Relaxed structures from a DFT study of atomic H adsorbed on Ru(0001) precovered with 1.9 (EtCp) per nm²

They can include metastable forms and reference structures, such as a clean host or a free molecule. Learned potentials proposed many of the starting structures, and made any amorphous part.

A slab (C21H28Ru100), relaxed in rev-vdW-DF2 with the first 50 atoms held:
149
Lattice="13.5531 0 0 -6.7765 11.7373 0 0 0 25" pbc="T T F"
Ru 0 1.565 6
Ru 2.711 1.565 6
Ru 5.421 1.565 6
Ru 8.132 1.565 6
Ru 10.842 1.565 6
Ru -1.355 3.912 6
Ru 1.355 3.912 6
Ru 4.066 3.912 6
Ru 6.777 3.912 6
Ru 9.487 3.912 6
Ru -2.711 6.26 6
Ru 0 6.26 6
Ru 2.711 6.26 6
Ru 5.421 6.26 6
Ru 8.132 6.26 6
Ru -4.066 8.607 6
Ru -1.355 8.607 6
Ru 1.355 8.607 6
Ru 4.066 8.607 6
Ru 6.776 8.607 6
Ru -5.421 10.955 6
Ru -2.711 10.955 6
Ru 0 10.955 6
Ru 2.711 10.955 6
Ru 5.421 10.955 6
Ru 1.355 0.782 8.138
Ru 4.066 0.782 8.138
Ru 6.777 0.782 8.138
Ru 9.487 0.782 8.138
Ru 12.198 0.782 8.138
Ru 0 3.13 8.138
Ru 2.711 3.13 8.138
Ru 5.421 3.13 8.138
Ru 8.132 3.13 8.138
Ru 10.843 3.13 8.138
Ru -1.355 5.477 8.138
Ru 1.355 5.477 8.138
Ru 4.066 5.477 8.138
Ru 6.777 5.477 8.138
Ru 9.487 5.477 8.138
Ru -2.711 7.825 8.138
Ru 0 7.825 8.138
Ru 2.711 7.825 8.138
Ru 5.421 7.825 8.138
Ru 8.132 7.825 8.138
Ru -4.066 10.172 8.138
Ru -1.355 10.172 8.138
Ru 1.355 10.172 8.138
Ru 4.066 10.172 8.138
Ru 6.777 10.172 8.138
Ru 0.002 1.565 10.273
Ru 2.709 1.559 10.264
Ru 5.416 1.568 10.262
Ru 8.141 1.561 10.259
Ru 10.836 1.559 10.274
Ru -1.351 3.912 10.282
Ru 1.356 3.914 10.263
Ru 4.059 3.914 10.285
Ru 6.773 3.914 10.268
Ru 9.485 3.909 10.28
Ru -2.709 6.264 10.277
Ru 0.004 6.263 10.265
Ru 2.701 6.261 10.272
Ru 5.418 6.265 10.262
Ru 8.13 6.263 10.252
Ru -4.067 8.604 10.28
Ru -1.354 8.606 10.286
Ru 1.357 8.601 10.28
Ru 4.064 8.606 10.281
Ru 6.779 8.606 10.263
Ru -5.425 10.951 10.284
Ru -2.711 10.955 10.278
Ru 0.008 10.956 10.265
Ru 2.715 10.96 10.276
Ru 5.42 10.956 10.277
Ru 1.373 0.739 12.335
Ru 4.061 0.775 12.326
Ru 6.755 0.767 12.331
Ru 12.201 0.76 12.33
Ru -0.015 3.128 12.349
Ru 5.403 3.143 12.321
Ru 10.855 3.14 12.314
Ru -1.383 5.509 12.328
Ru 4.081 5.481 12.312
Ru 9.515 5.466 12.318
Ru -2.675 7.827 12.345
Ru 0.01 7.839 12.332
Ru 2.698 7.838 12.322
Ru 1.371 10.125 12.336
Ru -1.361 10.167 12.341
Ru 4.079 10.181 12.327
Ru 6.77 10.202 12.327
Ru 9.503 0.792 12.433
Ru 2.725 3.13 12.392
Ru 8.145 3.124 12.38
Ru 1.365 5.485 12.443
Ru 6.775 5.495 12.351
Ru 5.404 7.848 12.418
Ru 8.153 7.836 12.424
Ru -4.049 10.212 12.35
H -2.685 9.395 13.444
C 7.105 2.378 14.411
C 1.579 2.678 14.444
H 1.404 9.915 14.434
C 6.961 0.925 14.465
C 8.507 2.716 14.508
C 0.272 3.334 14.473
C 2.612 3.683 14.518
C 6.857 6.008 14.453
C 5.644 6.843 14.469
C 8.006 6.942 14.533
C 6.023 8.232 14.514
C 7.498 8.284 14.534
C 8.305 0.364 14.601
C 9.253 1.439 14.591
C 0.519 4.78 14.601
C 1.933 4.997 14.589
H -1.427 5.747 14.574
H 6.294 3.053 14.709
H 9.731 5.641 14.695
H 1.723 1.639 14.755
H 4.686 6.471 14.841
H 0.313 7.622 14.755
H 3.868 10.571 14.841
H 6.102 0.45 14.947
H 10.239 1.368 15.05
H -0.574 2.871 14.991
H 3.582 3.504 14.985
H 8.872 3.624 14.989
H 6.878 5.084 15.041
H 2.402 5.878 15.03
H 5.41 9.011 14.963
H 8.05 9.13 14.95
H -3.505 7.341 15.05
C -0.524 5.666 15.235
C 9.3 6.542 15.194
C 1.727 10.722 15.161
C -0.074 7.063 15.632
C 3.129 10.399 15.648
H -0.911 7.642 16.047
H 3.199 9.345 15.957
H 0.994 10.59 15.981
H -0.904 5.127 16.127
H 0.733 7.028 16.381
H 3.414 11.034 16.501
C 9.125 6.244 16.691
H 8.422 5.414 16.858
H 10.088 5.971 17.148
H 8.733 7.129 17.216

A slab (C21H28Ru100), relaxed in rev-vdW-DF2 with the first 50 atoms held:
149
Lattice="13.5531 0 0 -6.7765 11.7373 0 0 0 25" pbc="T T F"
Ru 0 1.565 6
Ru 2.711 1.565 6
Ru 5.421 1.565 6
Ru 8.132 1.565 6
Ru 10.842 1.565 6
Ru -1.355 3.912 6
Ru 1.355 3.912 6
Ru 4.066 3.912 6
Ru 6.777 3.912 6
Ru 9.487 3.912 6
Ru -2.711 6.26 6
Ru 0 6.26 6
Ru 2.711 6.26 6
Ru 5.421 6.26 6
Ru 8.132 6.26 6
Ru -4.066 8.607 6
Ru -1.355 8.607 6
Ru 1.355 8.607 6
Ru 4.066 8.607 6
Ru 6.776 8.607 6
Ru -5.421 10.955 6
Ru -2.711 10.955 6
Ru 0 10.955 6
Ru 2.711 10.955 6
Ru 5.421 10.955 6
Ru 1.355 0.782 8.138
Ru 4.066 0.782 8.138
Ru 6.777 0.782 8.138
Ru 9.487 0.782 8.138
Ru 12.198 0.782 8.138
Ru 0 3.13 8.138
Ru 2.711 3.13 8.138
Ru 5.421 3.13 8.138
Ru 8.132 3.13 8.138
Ru 10.843 3.13 8.138
Ru -1.355 5.477 8.138
Ru 1.355 5.477 8.138
Ru 4.066 5.477 8.138
Ru 6.777 5.477 8.138
Ru 9.487 5.477 8.138
Ru -2.711 7.825 8.138
Ru 0 7.825 8.138
Ru 2.711 7.825 8.138
Ru 5.421 7.825 8.138
Ru 8.132 7.825 8.138
Ru -4.066 10.172 8.138
Ru -1.355 10.172 8.138
Ru 1.355 10.172 8.138
Ru 4.066 10.172 8.138
Ru 6.777 10.172 8.138
Ru -4.073 8.605 10.235
Ru 0.009 1.576 10.263
Ru 2.715 1.574 10.286
Ru 5.425 1.566 10.269
Ru 8.128 1.572 10.277
Ru 10.844 1.565 10.269
Ru -1.352 3.911 10.274
Ru 1.35 3.917 10.266
Ru 4.066 3.913 10.259
Ru 6.784 3.915 10.26
Ru 9.487 3.912 10.283
Ru -2.711 6.26 10.268
Ru -0.002 6.264 10.289
Ru 2.716 6.261 10.274
Ru 5.418 6.255 10.28
Ru 8.133 6.259 10.282
Ru -1.362 8.607 10.255
Ru 1.361 8.613 10.279
Ru 4.067 8.619 10.264
Ru 6.77 8.613 10.28
Ru -5.416 10.961 10.279
Ru -2.706 10.952 10.286
Ru 0.001 10.956 10.286
Ru 2.716 10.951 10.27
Ru 5.41 10.954 10.261
Ru 1.365 0.815 12.324
Ru 4.066 0.779 12.314
Ru 6.81 0.793 12.322
Ru 9.447 0.807 12.322
Ru 8.159 3.124 12.337
Ru -0.021 3.16 12.333
Ru 10.839 3.154 12.326
Ru -1.357 5.44 12.331
Ru 1.309 5.475 12.347
Ru 6.829 5.49 12.331
Ru 9.481 5.452 12.335
Ru 0.014 7.828 12.339
Ru 2.712 7.847 12.345
Ru 5.429 7.805 12.318
Ru 8.107 7.793 12.327
Ru 1.371 10.184 12.331
Ru 12.187 0.812 12.35
Ru 2.705 3.125 12.414
Ru 5.441 3.12 12.408
Ru 4.077 5.485 12.352
Ru -2.71 7.81 12.358
Ru -4.05 10.171 12.372
Ru -1.324 10.184 12.43
Ru 6.762 10.165 12.35
Ru 4.064 10.172 12.469
H 1.334 7.064 13.435
C -3.739 8.839 14.401
C 6.543 11.62 14.382
C 12.032 0.549 14.478
C 4.822 2.846 14.529
C 3.342 2.882 14.529
C 5.287 4.206 14.469
C 2.945 4.266 14.473
C 4.137 5.132 14.476
C -2.459 8.127 14.473
C -1.424 9.188 14.487
C 6.35 10.181 14.473
C -3.524 10.277 14.475
C -2.057 10.48 14.519
H 1.657 9.964 14.639
C 4.889 9.967 14.591
C 4.23 11.237 14.627
H 0.704 0.383 14.657
H -4.664 8.357 14.735
H 9.194 0.652 14.829
H 6.274 4.517 14.826
H 1.974 4.623 14.828
H -0.43 9.002 14.899
H 11.917 1.524 14.956
H 5.396 2.039 14.986
H 2.739 2.11 15.01
H -1.396 6.347 15.046
H 4.47 9.066 15.036
H 7.059 9.533 14.992
H -4.21 10.932 15.017
H -1.599 11.358 14.979
H -3.153 6.209 15.137
H 5.107 6.927 15.108
H 3.337 7.03 15.085
C 4.183 6.368 15.349
C -2.312 6.894 15.341
C 2.95 11.566 15.355
C 1.991 10.415 15.6
H 1.096 10.758 16.139
H 2.457 9.602 16.18
H 10.027 0.265 16.329
C 4.145 6.04 16.848
C -2.258 7.235 16.837
H 4.992 5.398 17.134
H 3.217 5.511 17.113
H -1.399 7.884 17.067
H -3.171 7.761 17.155
H -2.163 6.321 17.441
H 4.196 6.958 17.453

A slab (C21H28Ru100), relaxed in rev-vdW-DF2 with the first 50 atoms held:
149
Lattice="13.5531 0 0 -6.7765 11.7373 0 0 0 25" pbc="T T F"
Ru 0 1.565 6
Ru 2.711 1.565 6
Ru 5.421 1.565 6
Ru 8.132 1.565 6
Ru 10.842 1.565 6
Ru -1.355 3.912 6
Ru 1.355 3.912 6
Ru 4.066 3.912 6
Ru 6.777 3.912 6
Ru 9.487 3.912 6
Ru -2.711 6.26 6
Ru 0 6.26 6
Ru 2.711 6.26 6
Ru 5.421 6.26 6
Ru 8.132 6.26 6
Ru -4.066 8.607 6
Ru -1.355 8.607 6
Ru 1.355 8.607 6
Ru 4.066 8.607 6
Ru 6.776 8.607 6
Ru -5.421 10.955 6
Ru -2.711 10.955 6
Ru 0 10.955 6
Ru 2.711 10.955 6
Ru 5.421 10.955 6
Ru 1.355 0.782 8.138
Ru 4.066 0.782 8.138
Ru 6.777 0.782 8.138
Ru 9.487 0.782 8.138
Ru 12.198 0.782 8.138
Ru 0 3.13 8.138
Ru 2.711 3.13 8.138
Ru 5.421 3.13 8.138
Ru 8.132 3.13 8.138
Ru 10.843 3.13 8.138
Ru -1.355 5.477 8.138
Ru 1.355 5.477 8.138
Ru 4.066 5.477 8.138
Ru 6.777 5.477 8.138
Ru 9.487 5.477 8.138
Ru -2.711 7.825 8.138
Ru 0 7.825 8.138
Ru 2.711 7.825 8.138
Ru 5.421 7.825 8.138
Ru 8.132 7.825 8.138
Ru -4.066 10.172 8.138
Ru -1.355 10.172 8.138
Ru 1.355 10.172 8.138
Ru 4.066 10.172 8.138
Ru 6.777 10.172 8.138
Ru 4.06 3.912 10.249
Ru 0.004 1.566 10.264
Ru 2.71 1.561 10.28
Ru 5.422 1.564 10.278
Ru 8.126 1.567 10.264
Ru 10.847 1.558 10.253
Ru -1.348 3.909 10.27
Ru 1.36 3.908 10.284
Ru 6.77 3.915 10.286
Ru 9.485 3.909 10.277
Ru -2.709 6.258 10.27
Ru -0.008 6.263 10.283
Ru 2.714 6.258 10.264
Ru 5.418 6.26 10.252
Ru 8.134 6.262 10.285
Ru -4.064 8.613 10.265
Ru -1.355 8.606 10.268
Ru 1.354 8.608 10.285
Ru 4.072 8.607 10.279
Ru 6.781 8.601 10.28
Ru -5.423 10.957 10.259
Ru -2.715 10.958 10.252
Ru 0.004 10.959 10.272
Ru 2.713 10.961 10.274
Ru 5.417 10.964 10.281
Ru 1.375 0.785 12.325
Ru 4.056 0.787 12.331
Ru 6.79 0.759 12.316
Ru 0.051 3.138 12.338
Ru 2.692 3.089 12.335
Ru 8.117 3.12 12.317
Ru 10.85 3.151 12.341
Ru -1.332 5.476 12.322
Ru 1.332 5.465 12.329
Ru 9.499 5.479 12.311
Ru 0.018 7.807 12.35
Ru 5.422 7.848 12.326
Ru 8.135 7.823 12.324
Ru 4.08 10.132 12.322
Ru 6.769 10.158 12.322
Ru 9.488 0.771 12.419
Ru 12.21 0.766 12.391
Ru 5.423 3.107 12.407
Ru 4.053 5.487 12.359
Ru 6.803 5.481 12.426
Ru -2.705 7.793 12.444
Ru 2.722 7.833 12.352
Ru -4.088 10.179 12.379
Ru -1.341 10.178 12.386
Ru 1.365 10.186 12.353
H 1.408 8.604 13.438
C 12.006 2.11 14.438
C -2.527 10.549 14.406
C 10.174 0.64 14.533
C 11.652 0.711 14.512
C 9.674 1.99 14.476
C 10.8 2.941 14.471
C 5.915 3.506 14.51
C 4.526 3.9 14.458
C 6.722 4.749 14.515
C 4.408 5.368 14.488
C 5.805 5.862 14.455
C -2.031 8.255 14.53
C -3.462 8.4 14.511
C -1.434 9.606 14.488
C -3.82 9.843 14.497
H 1.496 5.563 14.622
H 6.837 9.69 14.661
H 8.682 2.272 14.841
H -0.571 2.499 14.75
H 3.718 3.249 14.802
H 6.049 6.854 14.847
H -2.436 11.585 14.754
H 9.931 4.864 14.913
H -4.135 7.645 14.923
H 6.244 2.587 14.999
H -1.864 4.804 15.023
H 7.699 4.809 14.997
H -1.514 7.401 14.971
H -0.482 9.839 14.964
H 2.856 11.555 15.004
H 5.502 11.706 15.007
H 3.393 7.131 15.166
H -5.005 11.463 15.248
C 10.773 4.23 15.262
C 3.459 6.065 15.452
C -4.821 10.402 15.498
C 2.059 5.482 15.578
C 7.408 9.662 15.614
H 2.066 4.419 15.861
H 7.549 8.598 15.864
H 1.475 6.034 16.331
H 6.773 10.108 16.395
H 3.937 6.044 16.454
H -4.33 10.396 16.493
C 10.67 4.006 16.776
H 9.742 3.473 17.037
H 11.516 3.404 17.141
H 10.675 4.964 17.317

A slab (C21H28Ru100), relaxed in rev-vdW-DF2 with the first 50 atoms held:
149
Lattice="13.5531 0 0 -6.7765 11.7373 0 0 0 25" pbc="T T F"
Ru 0 1.565 6
Ru 2.711 1.565 6
Ru 5.421 1.565 6
Ru 8.132 1.565 6
Ru 10.842 1.565 6
Ru -1.355 3.912 6
Ru 1.355 3.912 6
Ru 4.066 3.912 6
Ru 6.777 3.912 6
Ru 9.487 3.912 6
Ru -2.711 6.26 6
Ru 0 6.26 6
Ru 2.711 6.26 6
Ru 5.421 6.26 6
Ru 8.132 6.26 6
Ru -4.066 8.607 6
Ru -1.355 8.607 6
Ru 1.355 8.607 6
Ru 4.066 8.607 6
Ru 6.776 8.607 6
Ru -5.421 10.955 6
Ru -2.711 10.955 6
Ru 0 10.955 6
Ru 2.711 10.955 6
Ru 5.421 10.955 6
Ru 1.355 0.782 8.138
Ru 4.066 0.782 8.138
Ru 6.777 0.782 8.138
Ru 9.487 0.782 8.138
Ru 12.198 0.782 8.138
Ru 0 3.13 8.138
Ru 2.711 3.13 8.138
Ru 5.421 3.13 8.138
Ru 8.132 3.13 8.138
Ru 10.843 3.13 8.138
Ru -1.355 5.477 8.138
Ru 1.355 5.477 8.138
Ru 4.066 5.477 8.138
Ru 6.777 5.477 8.138
Ru 9.487 5.477 8.138
Ru -2.711 7.825 8.138
Ru 0 7.825 8.138
Ru 2.711 7.825 8.138
Ru 5.421 7.825 8.138
Ru 8.132 7.825 8.138
Ru -4.066 10.172 8.138
Ru -1.355 10.172 8.138
Ru 1.355 10.172 8.138
Ru 4.066 10.172 8.138
Ru 6.777 10.172 8.138
Ru 0 1.574 10.26
Ru 2.713 1.564 10.264
Ru 5.421 1.56 10.274
Ru 8.129 1.559 10.277
Ru 10.839 1.56 10.289
Ru -1.36 3.913 10.276
Ru 1.353 3.903 10.28
Ru 4.065 3.909 10.267
Ru 6.786 3.908 10.279
Ru 9.486 3.904 10.262
Ru -2.714 6.258 10.269
Ru 0.001 6.259 10.279
Ru 2.717 6.259 10.266
Ru 5.424 6.261 10.273
Ru 8.135 6.265 10.259
Ru -4.073 8.605 10.282
Ru -1.351 8.61 10.284
Ru 1.361 8.61 10.259
Ru 4.055 8.601 10.29
Ru 6.78 8.61 10.275
Ru -5.42 10.956 10.262
Ru -2.711 10.96 10.28
Ru -0.007 10.965 10.251
Ru 2.707 10.954 10.274
Ru 5.421 10.953 10.281
Ru 6.798 0.795 12.324
Ru -0.064 3.144 12.332
Ru 5.44 3.126 12.316
Ru 8.143 3.078 12.338
Ru 10.872 3.122 12.337
Ru -1.365 5.445 12.322
Ru 1.357 5.447 12.34
Ru 4.084 5.484 12.316
Ru -2.702 7.845 12.316
Ru -0.017 7.818 12.339
Ru 5.412 7.846 12.324
Ru -4.057 10.155 12.313
Ru -1.368 10.194 12.321
Ru 4.116 10.177 12.341
Ru 6.775 10.169 12.327
Ru 1.347 0.767 12.383
Ru 9.475 0.817 12.356
Ru 12.186 0.779 12.351
Ru 2.738 3.132 12.352
Ru 6.758 5.48 12.352
Ru 9.511 5.482 12.369
Ru 2.724 7.835 12.405
Ru 1.342 10.182 12.412
Ru 4.072 0.777 12.451
Ru 8.131 7.826 12.46
H 10.864 0.025 13.432
H 1.288 5.194 14.305
C 1.556 1.952 14.447
C 8.152 4.998 14.427
C 1.829 0.537 14.514
C 2.82 2.689 14.463
C 6.929 5.782 14.481
C 9.295 5.887 14.494
C 1.454 7.403 14.542
C 0.157 8.067 14.479
C 0.416 9.513 14.481
C 1.835 9.732 14.533
C 3.299 0.384 14.567
C 3.902 1.685 14.567
C 7.34 7.194 14.551
C 8.775 7.274 14.589
C 2.488 8.406 14.55
H 8.2 3.94 14.713
H 0.604 2.394 14.758
H 5.666 2.914 14.763
H -0.322 10.241 14.828
H -2.999 8.442 14.934
H 2.907 3.629 15.013
H 6.023 5.418 14.972
H 10.224 5.588 14.986
C 1.647 6 15.031
H -0.726 7.647 14.966
H 6.691 7.975 14.954
H 3.456 8.237 15.027
H 2.297 10.619 14.965
H -2.995 11.24 14.995
H -5.634 11.557 14.966
H 5.929 1.206 15.108
H 2.726 5.815 15.164
H -4.512 9.312 15.189
C 5.203 2.025 15.25
C -4.022 8.336 15.35
H -0.22 5.72 16.131
C 0.864 5.689 16.314
C 5.015 2.319 16.746
H 1.114 4.684 16.683
H 4.343 3.175 16.905
C -3.941 8.028 16.852
H -3.424 7.074 17.036
H 1.104 6.422 17.1
H 5.98 2.552 17.22
H 4.579 1.449 17.261
H 8.606 7.955 17.291
H -3.391 8.819 17.383
